Relaxed structures: amorphous La47Ti29Al14Si10 oxide

A learned potential made each cell by melting and quenching, and DFT then relaxed it at 0 K.

A cell of the glass, with its volume free (Al5La17O63Si4Ti11), relaxed in r2SCAN+rVV10:
100
Lattice="11.1357 0 0 0 11.1357 0 0 0 11.1357" pbc="T T T"
La 1.948 10.622 0.183
O 4.337 9.676 0.285
La 6.306 2.716 0.611
O 4.287 4.071 0.828
O 2.295 1.335 1.438
O 0.273 4.27 1.351
O 8.171 6.402 1.399
O 7.546 9.199 1.481
O 4.84 6.445 1.749
Ti 9.04 8.159 1.732
O 0.517 6.876 1.758
O 10.548 9.193 1.945
La 9.275 4.194 2.12
O 7.587 0.997 2.199
O 1.959 9.339 2.24
La 5.552 10.648 2.217
O 6.964 3.962 2.398
O 2.453 3.912 2.549
Si 0.713 8.342 2.498
Al 1.1 5.23 2.634
Ti 3.962 5.151 2.568
O 4.801 1.911 2.685
Al 3.06 2.242 2.68
La 6.653 6.605 3.37
O 2.471 6.171 3.46
O 9.019 7.571 3.543
Ti 8.609 0.704 3.613
O 5.463 8.64 3.644
O 10.919 5.195 3.844
O 10.214 11.089 4.048
O 4.975 4.882 4.115
O 0.696 8.145 4.124
O 4.071 10.703 4.134
O 2.246 1.852 4.186
O 8.696 2.413 4.184
La 6.231 2.847 4.357
La 1.709 10.603 4.407
O 8.365 5.151 4.547
O 7.187 11.069 4.634
Ti 9.708 6.239 4.827
Si 4.511 9.272 4.775
Al 2.12 7.102 4.986
O 3.13 8.576 5.255
Si 2.346 2.328 5.72
O 5.988 6.748 5.743
La 9.834 9.695 5.975
O 3.497 3.381 6.146
O 5.413 9.605 6.119
Si 6.585 10.761 6.143
La 9.611 3.131 6.215
Ti 4.997 5.356 6.241
O 3.299 6.067 6.155
O 9.047 7.483 6.216
O 0.891 2.876 6.264
O 0.969 7.016 6.379
O 0.831 10.151 6.549
O 2.629 0.984 6.581
O 6.261 3.833 6.557
O 10.264 5.281 6.595
O 6.153 1.005 6.829
O 7.748 10.041 7.007
O 9.612 1.028 7.259
La 1.662 4.871 7.463
Ti 10.04 6.79 7.727
La 6.743 7.823 7.697
La 1.773 8.48 7.973
O 5.651 5.622 8.115
La 0.714 0.917 8.189
La 4.155 2.025 8.195
O 10.379 8.621 8.224
O 8.439 3.559 8.301
Al 6.722 4.155 8.386
O 8.529 6.515 8.684
La 7.806 0.911 8.753
O 0.33 6.272 8.902
O 3.263 4.164 9.029
O 3.992 7.785 8.974
O 6.076 9.879 9.016
O 3.017 10.289 8.958
O 6.107 2.671 9.245
O 0.031 3.213 9.199
Ti 4.417 9.419 9.632
O 2.417 1.538 9.709
Ti 9.569 3.776 9.823
Al 10.306 9.207 9.939
O 8.656 10.059 9.859
O 0.051 10.751 9.956
O 7.022 4.92 10.272
O 6.727 7.714 10.335
La 4.534 5.88 10.373
O 0.847 8.349 10.423
Ti 8.064 6.402 10.623
Ti 7.168 9.654 10.735
O 9.804 5.353 10.753
Ti 0.473 6.588 10.829
O 2.08 5.881 10.929
O 8.825 2.713 11.042
O 9.517 7.906 10.987
O 6.554 0.198 11.059
La 1.983 3.353 11.058

A cell of the glass, with its volume free (Al5La17O61Si4Ti10), relaxed in r2SCAN+rVV10:
97
Lattice="11.0917 0 0 0 11.0917 0 0 0 11.0917" pbc="T T T"
La 3.36 6.493 0.138
La 8.19 7.769 0.237
O 1.682 8.331 0.46
O 6.484 2.747 0.844
Si 10.809 10.482 0.759
O 9.885 0.701 1.019
O 5.112 0.412 1.148
Al 6.506 10.444 1.191
O 5.929 8.811 1.29
Ti 0.058 4.648 1.436
Ti 0.359 7.612 1.377
O 10.057 9.118 1.357
La 3.213 9.933 1.387
O 5.25 5.681 1.61
O 1.461 5.993 1.617
O 1.061 10.859 1.629
O 10.049 6.171 1.725
O 9.784 3.468 1.832
O 1.469 3.373 2.144
Al 5.752 1.834 2.183
O 3.971 2.379 2.185
La 7.602 4.584 2.166
O 3.71 7.752 2.161
O 7.465 6.989 2.352
Ti 5.538 7.232 2.44
O 7.221 0.46 2.489
La 10.929 1.592 2.956
Si 2.747 2.9 3.107
O 0.707 8.154 3.184
O 6.333 2.909 3.481
La 2.632 6.206 3.814
O 3.149 10.05 3.764
O 7.323 9.457 3.945
Si 7.886 10.975 3.913
O 2.06 1.694 3.974
La 9.036 7.67 3.967
O 9.52 10.968 4.039
O 3.251 3.995 4.167
O 5.206 6.923 4.246
O 8.555 5.357 4.327
Al 1.687 9.15 4.286
O 0.561 5.006 4.563
O 9.74 2.689 4.685
O 4.728 0.953 4.867
Al 6.099 2.049 4.948
Ti 9.984 4.428 4.995
O 7.379 0.834 5.125
O 0.983 10.521 5.11
Ti 3.005 0.39 5.208
O 2.343 7.908 5.316
La 5.401 9.1 5.436
Al 10.401 10.607 5.622
O 9.611 9.061 5.849
O 7.5 7.382 5.95
La 5.786 5.411 6.154
O 6.174 2.958 6.404
La 1.815 3.773 6.399
O 3.404 5.377 6.462
O 2.66 1.603 6.632
O 3.634 10.326 6.557
O 10.094 4.297 6.789
O 10.429 0.692 6.898
La 8.68 2.21 7.046
Ti 8.37 8.435 7.115
O 7.023 9.806 7.071
O 4.941 7.601 7.245
La 2.468 7.377 7.528
La 4.946 0.999 7.781
O 9.782 7.425 7.912
O 7.296 5.208 8.026
O 0.946 9.113 8.085
La 1.326 0.417 8.371
O 1.241 5.444 8.537
O 9.133 9.78 8.629
O 7.261 0.951 8.721
O 1.27 2.848 8.75
La 9.681 5.321 8.915
Ti 5.312 8.097 8.944
Ti 7.313 10.234 9.039
O 9.128 3.026 9.121
Ti 10.596 8.739 9.088
O 5.458 9.991 9.142
O 7.253 8.118 9.157
O 5.547 3.347 9.313
O 3.387 0.893 9.448
Si 1.404 4.206 9.595
Ti 6.488 4.899 9.577
O 3.578 8.114 9.557
O 5.366 6.315 9.829
O 0.035 10.336 10.261
O 2.775 4.334 10.436
O 10.438 7.452 10.449
O 0.171 4.39 10.695
La 8.351 1.859 10.796
O 7.876 5.254 10.789
La 4.125 2.488 10.861
O 7.635 10.405 10.947

A cell of the glass, with its volume free (Al6La18O64Si3Ti11), relaxed in r2SCAN+rVV10:
102
Lattice="11.2862 0 0 0 11.2862 0 0 0 11.2862" pbc="T T T"
Ti 11.237 2.87 0.16
La 3.938 3.582 0.197
O 4.018 9.238 0.173
O 7.164 5.304 0.396
Al 10.133 5.707 0.38
O 10.022 1.48 0.598
O 3.813 1.247 0.914
O 1.561 2.397 0.85
O 9.784 3.976 1.182
O 10.982 9.581 1.285
O 7.281 2.598 1.38
O 6.995 8.007 1.499
Al 8.979 2.431 1.564
Al 6.932 4.265 1.749
O 3.852 6.921 1.715
La 8.512 10.073 1.85
O 9.578 6.481 1.861
O 5.25 4.172 2.142
O 1.3 7.295 2.074
O 6.388 10.774 2.152
Ti 2.477 1.119 2.281
Al 7.985 6.911 2.456
La 4.809 9.097 2.619
O 0.671 0.681 2.653
La 5.601 1.52 2.84
O 2.996 10.699 2.788
O 7.527 5.284 3.065
Ti 2.575 6.655 3.178
O 9.144 2.178 3.275
La 0.835 9.591 3.304
O 3.312 2.183 3.42
La 10.249 4.794 3.63
O 8.443 8.173 3.639
O 9.867 10.792 3.738
O 5.763 6.979 3.791
Ti 10.725 1.303 3.901
Ti 5.608 5 4.036
O 0.316 2.91 4.122
O 3.819 5.164 4.073
O 2.721 8.121 4.184
O 1.214 5.615 4.253
O 6.358 3.252 4.376
O 6.869 0.65 4.777
O 5.898 9.433 4.899
La 2.342 3.609 5.056
Ti 7.905 2.356 5.238
O 0.499 0.138 5.282
O 8.931 3.887 5.334
Ti 9.092 8.098 5.294
O 9.83 6.448 5.386
O 10.705 8.959 5.384
Ti 6.004 7.472 5.513
Si 6.807 10.576 5.645
O 9.504 1.237 5.702
Al 10.047 10.727 5.687
O 6.002 5.566 5.907
O 8.344 10.011 5.916
O 3.173 0.932 6.185
La 0.86 6.887 6.302
O 7.636 7.617 6.506
O 4.527 7.742 6.486
Ti 1.483 0.898 6.669
O 7.315 2.479 6.913
O 2.569 5.073 6.942
O 0.9 2.566 6.993
La 8.305 5.238 7.003
La 3.668 9.857 6.997
O 1.592 8.85 7.148
O 6.119 10.728 7.118
O 10.345 10.707 7.553
O 10.673 5.323 7.787
La 4.345 6.058 8.022
La 9.66 1.746 8.118
O 10.364 8.146 8.211
Al 0.376 9.644 8.196
O 1.609 11.131 8.169
La 5.942 1.478 8.603
La 8.154 9.581 8.592
La 1.435 4.104 8.778
O 8.528 3.618 8.937
O 7.931 0.523 9.019
O 6.602 5.81 8.958
O 1.272 6.583 9.013
Ti 10.699 6.599 9.129
O 3.915 8.312 9.084
O 4.299 10.934 9.303
O 3.159 2.53 9.512
O 0.208 2.224 9.756
Ti 7.388 4.521 9.967
O 6.228 9.11 9.97
Si 4.646 9.492 9.976
O 0.566 9.634 10.033
O 5.96 3.344 10.102
O 9.214 5.864 10.122
La 2.218 0.642 10.306
O 3.691 5.62 10.317
O 9.181 9.415 10.738
O 0.335 4.766 11.018
O 10.994 7.401 11.019
La 2.205 7.369 11.119
Si 10.713 9.039 11.085
La 5.714 7.039 11.203

A cell of the glass, with its volume free (Al5La17O63Si4Ti11), relaxed in r2SCAN+rVV10:
100
Lattice="10.9582 0 0 0 10.9582 0 0 0 10.9582" pbc="T T T"
La 8.573 0.422 0.055
O 4.183 5.373 0.2
Ti 6.679 8.38 0.25
O 6.057 0.213 0.743
La 3.214 8.09 0.934
O 8.134 9.229 1.156
O 0.614 10.811 1.185
O 1.174 3.079 1.259
O 9.52 6.804 1.303
Ti 10.104 8.538 1.338
O 3.557 10.347 1.435
La 6.285 2.64 1.484
O 6.41 4.941 1.461
O 0.926 8.004 1.555
La 0.614 5.511 1.806
O 5.595 7.656 1.752
O 9.323 3.995 2.053
Ti 4.624 5.417 2.144
Al 5.047 10.838 2.179
O 8.244 1.28 2.369
O 4.174 3.737 2.513
O 2.927 6.18 2.487
Si 1.039 2.546 2.778
La 7.871 5.862 2.919
O 10.055 9.314 3.001
O 5.052 1.358 3.131
O 10.699 1.64 3.124
Ti 9.119 2.707 3.247
O 2.28 1.608 3.257
La 1.308 10.191 3.361
O 5.84 9.988 3.515
Al 3.765 2.418 3.571
Ti 5.53 8.158 3.611
O 3.583 8.604 3.556
O 7.278 3.32 3.706
O 0.994 3.934 3.671
O 5.351 6.071 3.846
O 7.486 8.048 3.853
La 8.185 10.397 3.904
O 10.334 6.066 4.022
La 2.794 7.043 5.047
Ti 6.212 2.685 5.06
O 9.662 3.273 5.07
Ti 10.844 4.777 5.139
O 4.314 2.845 5.171
O 7.583 5.716 5.201
O 0.652 8.465 5.234
O 5.259 7.946 5.501
O 6.729 1.105 5.616
O 10.21 10.784 5.578
Al 5.869 6.212 5.717
La 9.015 7.615 5.675
O 2.316 10.522 5.748
O 1.434 5.243 6.124
La 4.92 10.276 6.131
O 1.534 2.124 6.177
O 7.376 9.539 6.216
O 4.268 5.74 6.429
O 6.606 3.738 6.475
O 9.773 5.523 6.608
Ti 0.313 9.675 6.56
Si 2.142 0.783 6.835
Al 7.987 4.965 6.859
La 3.119 3.734 7.059
La 10.185 1.995 7.171
O 6.911 6.38 7.347
O 3.566 1.109 7.56
O 9.632 9.13 7.562
O 0.945 0.156 7.807
O 1.105 8.239 7.816
O 3.746 8.829 7.789
Ti 7.67 10.222 7.867
O 5.99 10.905 8.224
O 8.47 0.836 8.318
O 8.438 3.947 8.263
O 0.577 3.348 8.389
La 6.602 2.462 8.526
La 0.582 5.788 8.51
Si 2.436 8.484 8.691
O 4.956 4.397 8.812
La 5.157 6.836 8.765
O 9.649 6.786 9.249
Al 9.454 8.488 9.205
O 2.681 7.058 9.459
O 7.805 9.207 9.45
O 2.56 3.962 9.638
O 2.244 9.602 9.891
La 4.214 0.156 10.03
O 10.591 1.474 10.117
Ti 0.925 2.917 10.196
Si 4.084 4.072 10.176
O 2.111 1.338 10.252
O 5.101 8.765 10.337
O 6.986 6.825 10.443
O 10.313 9.416 10.434
Ti 0.851 10.957 10.438
La 8.579 4.976 10.465
O 4.708 2.614 10.582
O 7.671 2.608 10.558
O 10.954 4.644 10.563

A cell of the glass, with its volume free (Al5La17O61Si4Ti10), relaxed in r2SCAN+rVV10:
97
Lattice="11.0316 0 0 0 11.0316 0 0 0 11.0316" pbc="T T T"
O 4.61 8.431 0.003
O 4.5 1.289 0.183
O 1.341 4.296 0.784
La 8.597 7.798 0.979
Al 3.076 1.026 1.171
O 8.196 4.952 1.152
O 6.245 2.903 1.331
Ti 2.447 5.655 1.275
O 6.495 9.697 1.265
O 9.365 10.02 1.331
Si 6.632 4.503 1.42
Si 5.417 8.47 1.438
O 2.495 10.359 1.552
La 10.329 3.892 1.725
O 6.362 7.178 1.765
O 3.928 5.008 1.872
O 2.181 7.387 2.075
O 9.255 1.777 2.232
O 10.337 6.51 2.174
La 0.175 0.096 2.301
O 3.085 2.074 2.613
O 4.374 8.56 2.706
Al 2.635 9.112 2.911
O 6.348 4.805 3.004
O 0.492 2.326 3.199
La 7.651 10.513 3.263
O 1.384 5.066 3.358
Ti 0.57 6.917 3.37
O 5.373 0.17 3.496
O 0.821 8.851 3.484
La 5.381 2.602 3.607
Ti 2.045 3.239 3.727
O 8.561 8.412 3.65
La 8.208 6.119 3.936
La 4.431 6.285 3.862
Ti 9.385 2.061 4.027
O 9.502 3.966 3.973
O 9.872 0.107 4.163
O 2.953 10.214 4.315
O 7.613 1.75 4.413
O 3.63 3.944 4.529
Si 4.408 10.839 4.726
O 10.571 6.706 4.886
O 6.277 6.484 5.19
O 2.746 7.306 5.324
O 1.547 2.668 5.536
La 9.963 9.133 5.503
O 4.239 1.162 5.614
O 4.953 9.661 5.76
O 7.766 10.181 5.937
O 9.994 2.163 6.013
O 5.982 3.435 6.046
La 10.577 4.614 6.098
O 8.286 5.112 6.189
O 0.729 10.788 6.324
Ti 6.469 5.163 6.487
Ti 0.543 1.478 6.663
La 7.395 1.626 6.772
La 3.643 3.172 6.849
La 2.642 9.504 6.772
O 4.361 5.562 6.861
Ti 2.775 6.452 6.925
Al 6.341 9.675 6.851
O 1.787 4.93 7.242
O 0.901 7.805 7.322
O 9.221 8.036 7.663
O 6.135 0.037 7.928
O 6.362 8.352 8.011
O 1.763 2.009 8.114
O 3.287 7.685 8.241
O 8.73 2.791 8.288
O 6.507 5.21 8.287
O 10.629 1.036 8.515
O 10.413 5.414 8.494
Ti 10.673 7.235 8.473
Al 7.897 8.197 8.793
O 2.492 10.414 9.06
Si 9.591 1.97 9.37
La 5.012 6.551 9.448
Ti 1.335 0.666 9.539
O 6.29 2.38 9.499
O 3.832 3.736 9.457
La 1.474 4.124 9.571
La 8.226 4.692 9.618
O 8.304 9.467 9.919
O 7.783 6.921 9.968
La 6.255 0.005 10.202
O 10.941 7.73 10.176
O 8.698 0.958 10.272
O 10.293 3.088 10.319
Ti 5.111 3.031 10.587
O 2.667 6.214 10.555
La 2.117 8.585 10.593
O 0.223 10.535 10.552
Al 9.507 10.467 10.67
O 1.828 1.569 11.023
O 5.911 4.867 11

A cell of the glass, with its volume free (Al5La17O61Si3Ti11), relaxed in r2SCAN+rVV10:
97
Lattice="11.0891 0 0 0 11.0891 0 0 0 11.0891" pbc="T T T"
O 3.357 7.553 0.042
O 6.381 7.804 0.067
La 5.51 2.445 0.648
Ti 1.996 6.664 0.758
O 3.093 2.79 0.936
La 10.429 9.491 0.924
O 0.203 7.145 1.071
La 4.774 9.212 1.076
O 0.176 2.971 1.215
Ti 2.462 1.095 1.334
O 7.513 1.085 1.454
O 5.804 4.689 1.518
O 4.133 0.384 1.562
La 7.4 6.324 1.668
O 1.368 10.513 1.781
O 9.663 5.282 2.217
O 2.414 6.198 2.46
La 1.835 3.85 2.696
O 9.075 7.861 2.657
Si 7.746 0.194 2.75
O 6.672 10.018 2.845
O 9.292 10.723 2.844
Ti 10.466 6.776 2.862
O 3.202 8.751 2.889
O 5.492 7.562 3.037
Si 5.658 4.344 3.096
O 2.317 1.526 3.172
O 5.3 2.774 3.188
Al 3.734 6.993 3.403
Ti 1.683 9.788 3.44
O 0.486 8.447 3.455
O 7.076 4.807 3.728
O 4.414 5.238 3.697
La 4.622 0.666 3.922
Al 6.356 8.704 4.05
O 7.697 1.019 4.158
Ti 9.728 0.701 4.456
O 0.207 10.852 4.538
O 10.379 2.361 4.585
O 10.448 6.295 4.686
O 2.751 10.269 5.013
O 2.021 4.175 5.08
La 8.925 4.25 5.098
O 3.077 7.206 5.083
O 5.324 9.679 5.13
O 7.57 8.167 5.221
La 10.015 8.689 5.299
O 4.022 2.011 5.628
La 1.484 1.904 5.813
Ti 3.698 8.803 5.776
La 4.221 4.868 6.016
O 9.141 10.923 6.086
O 7.001 5.149 6.414
O 5.26 7.384 6.46
La 0.934 5.826 6.75
Ti 6.98 6.889 6.794
La 7.06 10.027 6.949
O 9.881 4.912 7.125
Si 4.371 1.748 7.202
O 9.085 2.486 7.224
O 0.096 8.297 7.18
O 3.16 8.974 7.446
O 5.354 0.477 7.484
O 0.147 0.733 7.639
Al 9.513 0.822 7.55
O 4.977 3.187 7.617
O 1.025 3.546 7.58
O 2.884 1.462 7.788
O 8.442 7.886 7.758
O 3.097 5.62 7.889
Al 10.406 3.425 7.957
O 6.417 6.47 8.573
O 8.349 0.179 8.709
La 6.878 4.15 8.811
Ti 10.378 8.037 8.845
O 6.141 9.128 8.764
La 1.746 10.61 8.783
La 4.26 7.451 8.929
O 11.007 6.434 9.15
Ti 5.176 10.929 9.414
La 2.957 3.5 9.497
O 10.433 3.045 9.689
Ti 7.501 7.622 9.737
O 4.5 1.454 9.824
O 0.398 9.112 9.872
O 3.837 9.891 9.993
O 5.044 4.204 10.07
O 7.545 2.428 10.269
O 9.016 8.525 10.27
Ti 8.045 0.761 10.513
O 8.158 5.925 10.457
O 1.48 1.102 10.677
O 6.416 10.875 10.751
Al 11.002 1.901 10.95
La 10.369 5.001 11.014
O 9.817 0.583 11.075
O 1.742 5.1 11.068
